Relaxed surfaces of HoCu3Fe4O12 (Im-3)

Miller indices refer to the conventional cell with roughly a = 7.3 Å. A slab's termination, or an adsorbate's site, needn't be the most stable one. Unless it was free, the lattice is the bulk crystal's, which may come from another functional.

A (110) slab (6 Cu, 8 Fe, 2 Ho and 24 O atoms, net moment 28 μB), relaxed in r2SCAN with the first 18 atoms held:
40
Lattice="6.2986 0 0 -2.0995 5.9383 0 0 0 24.9796" pbc="T T F"
O 1.572 3.342 11.012
Fe 1.05 1.485 11.14
Cu 4.199 1.485 11.14
Cu 0 4.454 11.14
Fe 3.149 4.454 11.14
O -1.572 5.565 11.268
O -0.527 1.929 12.167
O 2.204 5.792 12.167
O 1.995 1.265 12.813
O 3.672 3.636 12.813
O -0.105 4.528 13.065
Ho 0 0 13.711
Fe 3.149 0 13.711
Fe -1.05 2.969 13.711
Cu 2.1 2.969 13.711
O 4.304 1.411 14.357
O 0.527 2.302 14.61
O 2.204 4.674 14.61
O 1.733 0.604 7.701
O 4.207 4.103 7.701
O 4.071 1.575 7.932
Cu -2.016 5.88 8.438
Fe 3.168 0.022 8.52
Fe 5.234 2.944 8.52
Ho 2.274 2.846 8.732
O 0.365 4.196 8.75
O 0.131 1.704 9.281
O 2.637 5.247 9.281
O 2.645 1 10.15
O 4.138 3.111 10.15
O 1.972 0.188 15.342
O 4.679 4.017 15.342
O 5.832 0.33 16.303
Cu 4.282 1.426 16.305
Fe 1.053 1.6 16.297
Cu 0.007 4.449 16.306
Fe 3.041 4.412 16.297
O 2.758 2.504 16.559
O 0.083 2.742 17.137
O 1.642 4.946 17.137

A (100) slab (9 Cu, 12 Fe, 3 Ho and 36 O atoms, net moment 41.9 μB), relaxed in r2SCAN with the first 20 atoms held:
60
Lattice="7.273 0 0 0 7.273 0 0 0 24.9786" pbc="T T F"
O 1.452 3.636 11.306
O 5.821 3.636 11.306
O 0 1.271 11.488
O 0 6.002 11.488
Fe 1.818 1.818 11.854
Fe 5.455 1.818 11.854
Fe 1.818 5.455 11.854
Fe 5.455 5.455 11.854
O 3.636 2.366 12.22
O 3.636 4.907 12.22
O 2.184 0 12.401
O 5.089 0 12.401
Ho 0 0 13.672
Cu 3.636 0 13.672
O 1.271 2.184 13.672
O 6.002 2.184 13.672
Cu 0 3.636 13.672
Cu 3.636 3.636 13.672
O 1.271 5.089 13.672
O 6.002 5.089 13.672
O 2.09 0.008 7.711
O 5.185 0.003 7.713
O 3.636 2.243 7.978
O 3.64 5.034 7.964
Fe 1.847 1.719 8.262
Fe 5.427 1.719 8.261
Fe 1.849 5.56 8.256
Fe 5.427 5.558 8.256
O 0.002 1.399 8.631
O 1.505 3.637 8.633
O 5.771 3.638 8.632
O 0.001 5.877 8.626
Cu 0 3.638 9.937
Ho 3.637 3.646 9.885
Cu 0.002 0 9.999
Cu 3.639 0 10.11
O 2.363 1.422 10.107
O 4.913 1.422 10.102
O 2.369 5.852 10.095
O 4.912 5.851 10.095
O 5.111 7.249 14.941
O 2.167 7.257 14.901
O 3.655 2.372 15.093
O 3.621 4.94 15.09
Fe 1.883 1.843 15.471
Fe 1.867 5.476 15.467
Fe 5.424 1.776 15.575
Fe 5.464 5.551 15.586
O 0.041 6.005 15.839
O 7.256 1.35 15.958
O 5.673 3.762 16.123
O 1.667 3.727 16.173
Cu 0.018 3.23 16.826
Cu 0.853 0.01 17.046
Ho 3.693 3.71 17.073
O 2.234 1.391 17.34
O 4.8 1.605 17.296
O 4.818 5.839 17.261
O 2.276 5.975 17.316
Cu 3.636 0.069 17.366

A (310) slab (15 Cu, 20 Fe, 5 Ho and 60 O atoms, net moment 71.9 μB), relaxed in r2SCAN with the first 32 atoms held:
100
Lattice="7.273 0 0 -3.6365 11.4996 0 0 0 26.8396" pbc="T T F"
O 0 2.93 11.523
O -1.452 10.405 11.522
O 1.452 10.405 11.522
O 3.636 6.726 11.635
Cu 0 1.15 12.27
Cu 3.636 1.15 12.27
Fe -1.818 6.9 12.27
Fe 1.818 6.9 12.27
O 0 7.074 12.905
O 2.184 3.394 13.018
O 5.089 3.394 13.018
O 3.636 10.87 13.016
O -2.366 8.509 13.192
O 2.366 8.509 13.192
Ho 0 4.6 13.42
Cu 3.636 4.6 13.42
Fe -1.818 10.35 13.42
Fe 1.818 10.35 13.42
O 2.366 0.691 13.648
O 4.907 0.691 13.648
O 2.184 5.805 13.822
O 5.089 5.805 13.822
O 0 9.829 13.823
O 0 2.126 13.935
Fe 1.818 2.3 14.57
Fe 5.455 2.3 14.57
Cu 0 8.05 14.57
Cu 3.636 8.05 14.57
O 3.636 2.474 15.205
O 0 6.27 15.316
O -2.184 10.294 15.318
O 2.184 10.294 15.318
O 3.908 3.734 7.349
Fe 5.339 4.548 7.864
O 0.086 8.188 8.044
O 5.92 1.04 8.521
O 1.505 1.13 8.488
Cu 0.072 9.916 8.494
O -1.299 6.079 8.593
O 1.889 9.745 8.728
O -1.755 9.823 8.673
O 1.589 6.122 8.824
Fe 1.758 7.868 8.823
Cu 0.055 2.23 8.874
Ho 3.472 2.312 8.94
Fe -1.777 7.906 8.865
O 3.623 7.683 9.138
O 5.913 3.434 9.222
O 3.709 0.035 9.277
O 1.415 3.437 9.375
Fe 5.527 0.057 9.897
Cu 0.07 5.641 9.94
Cu 3.319 5.862 9.91
Fe -1.856 11.482 9.872
O 3.56 4.037 10.539
O 3.622 11.46 10.549
O -1.437 8.004 10.732
O 1.436 8.015 10.75
O 4.888 1.671 10.929
O 2.31 1.628 10.989
Fe 1.765 3.41 11.117
Fe 5.414 3.475 11.131
Cu -0.001 9.205 11.187
O -1.27 5.263 11.316
Ho 3.593 9.158 11.286
O 1.262 5.22 11.387
O 1.266 3.904 15.451
O 6.004 3.933 15.525
Cu 0.014 -0.001 15.681
Fe 5.423 5.733 15.72
Ho 3.633 0.037 15.781
Fe 1.751 5.765 15.761
O 2.314 7.63 15.88
O 1.471 1.206 16.029
O -2.382 7.552 15.951
O 5.859 1.204 16.082
O 0.046 9.095 16.206
O 3.55 5.213 16.321
Fe 1.858 9.233 16.83
Cu 0.068 3.474 16.898
Fe -1.904 9.234 16.906
Cu 3.497 3.427 17.032
O 1.401 5.842 17.527
O 3.569 9.239 17.46
O -1.458 5.772 17.68
O 3.68 1.668 17.786
O -1.284 10.919 17.769
O 1.346 10.856 17.798
Ho 3.448 6.959 17.904
Fe 1.762 1.242 17.984
Fe 5.63 1.17 17.986
O 1.512 2.958 18.006
Cu -0.01 6.989 18.029
O 6.028 3.053 18.263
O 0.108 0.756 18.449
O 1.374 8.273 18.388
O -1.332 8.316 18.454
Cu 0.011 9.742 18.585
Fe 5.057 4.49 18.683
O 3.889 5.452 19.451

A (211) slab (12 Cu, 16 Fe, 4 Ho and 48 O atoms, net moment 55.9 μB), relaxed in r2SCAN with the first 32 atoms held:
80
Lattice="6.2986 0 0 0 10.2855 0 0 0 28.0296" pbc="T T F"
O 2.627 8.741 11.825
O 1.995 6.041 12.05
O 4.304 4.497 12.196
O 4.094 0.646 12.344
Fe 1.05 2.571 12.27
Cu 4.199 2.571 12.27
Fe 1.05 7.714 12.27
Cu 4.199 7.714 12.27
O 0.105 9.387 12.49
O 5.771 6.687 12.714
O 0.527 4.244 13.087
O 2.627 2.443 13.381
O 0.105 1.544 13.608
Ho 2.1 0 13.754
Fe 5.249 0 13.754
Cu 2.1 5.143 13.754
Fe 5.249 5.143 13.754
O 4.094 8.741 13.9
O 1.572 7.842 14.127
O 3.672 6.041 14.421
O 4.726 3.598 14.794
O 4.094 0.899 15.019
Cu 0 2.571 15.239
Fe 3.149 2.571 15.239
Cu 0 7.714 15.239
Fe 3.149 7.714 15.239
O 0.105 9.64 15.165
O 6.194 5.789 15.313
O 2.204 4.244 15.459
O 1.572 1.544 15.684
O 2.627 9.387 16.056
O 4.726 7.586 16.351
O 2.303 0.248 6.825
O 5.979 8.768 7.894
Fe 0.989 10.116 7.921
Ho 4.052 10.109 8.006
O 3.722 7.818 8.32
O 6.071 1.033 8.775
O 0.459 3.584 8.876
Cu 2.044 2.745 9.231
O 3.623 1.736 9.253
Fe 5.277 2.692 9.287
Cu 2.135 7.595 9.3
Fe 5.184 7.791 9.305
O 2.183 9.57 9.303
O 2.131 5.711 9.475
O 4.501 4.286 9.587
O 0.477 7.445 10.219
O 4.722 9.528 10.173
O 4.397 6.713 10.602
Fe 3.215 5.16 10.738
Fe 3.125 0.01 10.842
Cu 6.285 0.107 10.784
Ho 0.118 5.108 10.768
O 2.002 3.591 10.945
O 5.772 2.583 11.195
O 1.597 0.919 11.409
O 2.233 6.676 16.592
Ho 4.21 5.129 16.659
Fe 1.025 5.205 16.716
O 6.166 3.686 16.81
Cu 4.165 10.283 16.766
Fe 1.034 0.048 16.86
O 3.725 2.67 17.17
O 5.703 0.959 17.366
O 0.616 8.672 17.883
O 2.235 4.496 18.017
O 1.986 0.709 18.117
O 6.134 6.067 18.067
Cu 2.067 2.578 18.161
Fe 5.33 2.571 18.168
Cu 2.238 7.783 18.181
Fe 5.275 7.804 18.16
O 4.28 9.196 18.33
O 3.71 6.78 18.831
O 0.465 2.717 19.184
O 4.61 4.101 19.205
Cu 0.063 4.751 19.587
Fe 3.08 5.157 19.565
O 1.587 5.313 20.44

A (110) slab (6 Cu, 8 Fe, 2 Ho and 24 O atoms, net moment 28 μB), relaxed in r2SCAN with the first 20 atoms held:
40
Lattice="6.2986 0 0 -2.0995 5.9383 0 0 0 24.9796" pbc="T T F"
O 1.732 0.604 6.45
O 4.207 4.104 6.45
O 4.069 1.577 6.682
Cu -2.017 5.88 7.186
Fe 3.167 0.023 7.271
Fe 5.233 2.945 7.271
Ho 2.272 2.847 7.482
O 0.36 4.199 7.509
O 0.131 1.704 8.029
O 2.636 5.247 8.029
O 2.645 1.001 8.9
O 4.137 3.111 8.9
O 1.572 3.342 9.762
Fe 1.05 1.485 9.89
Cu 4.199 1.485 9.89
Cu 0 4.454 9.89
Fe 3.149 4.454 9.89
O -1.572 5.565 10.018
O -0.527 1.929 10.917
O 2.204 5.792 10.917
O 2.021 1.257 11.615
O 3.688 3.614 11.615
O -0.145 4.556 11.861
Fe 3.123 0.024 12.503
Ho 6.291 0.006 12.54
Cu 2.094 2.973 12.454
Fe 5.218 2.986 12.503
O 4.345 1.381 13.133
O 0.508 2.33 13.316
O 2.172 4.683 13.316
O 1.943 0.213 14.118
O 4.646 4.036 14.118
Fe 1.023 1.634 15.048
Fe 2.999 4.429 15.048
O 5.813 0.343 15.064
Cu 4.261 1.441 15.081
Cu -0.033 4.477 15.082
O 2.725 2.527 15.305
O 0.038 2.768 15.885
O 1.602 4.98 15.885

A (110) slab (6 Cu, 8 Fe, 2 Ho and 24 O atoms, net moment 28 μB), relaxed in r2SCAN with the first 20 atoms held:
40
Lattice="6.2986 0 0 -2.0995 5.9383 0 0 0 24.9796" pbc="T T F"
O 0.083 2.742 6.593
O 1.642 4.946 6.593
O 2.758 2.504 7.17
O 5.832 0.33 7.427
Cu 4.282 1.426 7.424
Fe 1.053 1.6 7.433
Cu 0.007 4.449 7.423
Fe 3.041 4.412 7.433
O 1.972 0.188 8.387
O 4.679 4.017 8.387
O 0.527 2.302 9.12
O 2.204 4.674 9.12
O 4.304 1.411 9.372
Ho 0 0 10.018
Fe 3.149 0 10.018
Fe -1.05 2.969 10.018
Cu 2.1 2.969 10.018
O -0.105 4.528 10.664
O 1.995 1.265 10.917
O 3.672 3.636 10.917
O -0.5 1.904 11.611
O 2.237 5.775 11.611
O -1.54 5.543 12.547
Fe 1.027 1.47 12.619
Cu 4.219 1.47 12.581
Cu 0.013 4.445 12.645
Fe 3.156 4.48 12.619
O 1.565 3.347 12.794
O 2.648 1.004 13.583
O 4.135 3.107 13.583
O 0.125 1.705 14.481
O 2.633 5.252 14.481
Ho 2.265 2.852 15.009
O 0.342 4.212 14.968
Fe 3.16 0.031 15.217
Fe 5.223 2.949 15.217
Cu -2.021 5.883 15.323
O 4.06 1.583 15.806
O 1.73 0.608 16.047
O 4.202 4.104 16.047

A (110) slab with O added as an adsorbate (6 Cu, 8 Fe, 2 Ho and 25 O atoms, net moment 26 μB), relaxed in r2SCAN with the first 20 atoms held:
41
Lattice="6.2986 0 0 -2.0995 5.9383 0 0 0 24.9796" pbc="T T F"
O 1.732 0.604 6.45
O 4.207 4.104 6.45
O 4.069 1.577 6.682
Cu -2.017 5.88 7.186
Fe 3.167 0.023 7.271
Fe 5.233 2.945 7.271
Ho 2.272 2.847 7.482
O 0.36 4.199 7.509
O 0.131 1.704 8.029
O 2.636 5.247 8.029
O 2.645 1.001 8.9
O 4.137 3.111 8.9
O 1.572 3.342 9.762
Fe 1.05 1.485 9.89
Cu 4.199 1.485 9.89
Cu 0 4.454 9.89
Fe 3.149 4.454 9.89
O -1.572 5.565 10.018
O -0.527 1.929 10.917
O 2.204 5.792 10.917
O 2.039 1.24 11.603
O 3.708 3.594 11.594
O -0.132 4.505 11.82
Cu 2.121 2.966 12.464
Fe 5.243 2.976 12.462
Fe 1.036 5.926 12.516
Ho 4.167 5.891 12.554
O 4.345 1.427 13.068
O 0.498 2.321 13.252
O 2.198 4.683 13.335
O 4.748 3.967 13.933
O 1.946 0.174 14.09
O 5.79 0.38 14.901
Cu 4.247 1.482 14.996
Fe 1.016 1.604 14.989
Cu -0.026 4.436 15.056
O 2.663 2.518 15.155
Fe 3.045 4.42 15.234
O 0.075 2.733 15.834
O 1.588 4.983 15.888
O 4.093 4.266 16.447

A (110) slab with O2H added as an adsorbate (6 Cu, 8 Fe, 1 H, 2 Ho and 26 O atoms, net moment 27 μB), relaxed in r2SCAN with the first 20 atoms held:
43
Lattice="6.2986 0 0 -2.0995 5.9383 0 0 0 24.9796" pbc="T T F"
O 0.083 2.742 6.593
O 1.642 4.946 6.593
O 2.758 2.504 7.17
O 5.832 0.33 7.427
Cu 4.282 1.426 7.424
Fe 1.053 1.6 7.433
Cu 0.007 4.449 7.423
Fe 3.041 4.412 7.433
O 1.972 0.188 8.387
O 4.679 4.017 8.387
O 0.527 2.302 9.12
O 2.204 4.674 9.12
O 4.304 1.411 9.372
Ho 0 0 10.018
Fe 3.149 0 10.018
Fe -1.05 2.969 10.018
Cu 2.1 2.969 10.018
O -0.105 4.528 10.664
O 1.995 1.265 10.917
O 3.672 3.636 10.917
O -0.493 1.901 11.601
O 2.223 5.77 11.617
O -1.554 5.589 12.482
Fe 1.021 1.485 12.601
Cu 4.207 1.493 12.577
Cu 0.01 4.455 12.598
Fe 3.157 4.457 12.633
O 1.559 3.308 12.723
O 2.592 1.075 13.526
O 4.128 3.138 13.563
O 0.089 1.672 14.358
O 2.618 5.202 14.43
O 0.166 4.386 14.504
Fe 3.11 0.007 15.113
Ho 2.158 2.841 15.118
Fe 5.248 2.94 15.223
Cu -2.05 5.857 15.243
O 3.988 1.545 15.709
O 1.683 0.538 15.985
O 4.239 4.105 16.035
O 0.408 2.92 16.623
O 0.83 4.219 17.085
H -0.013 4.701 17.197
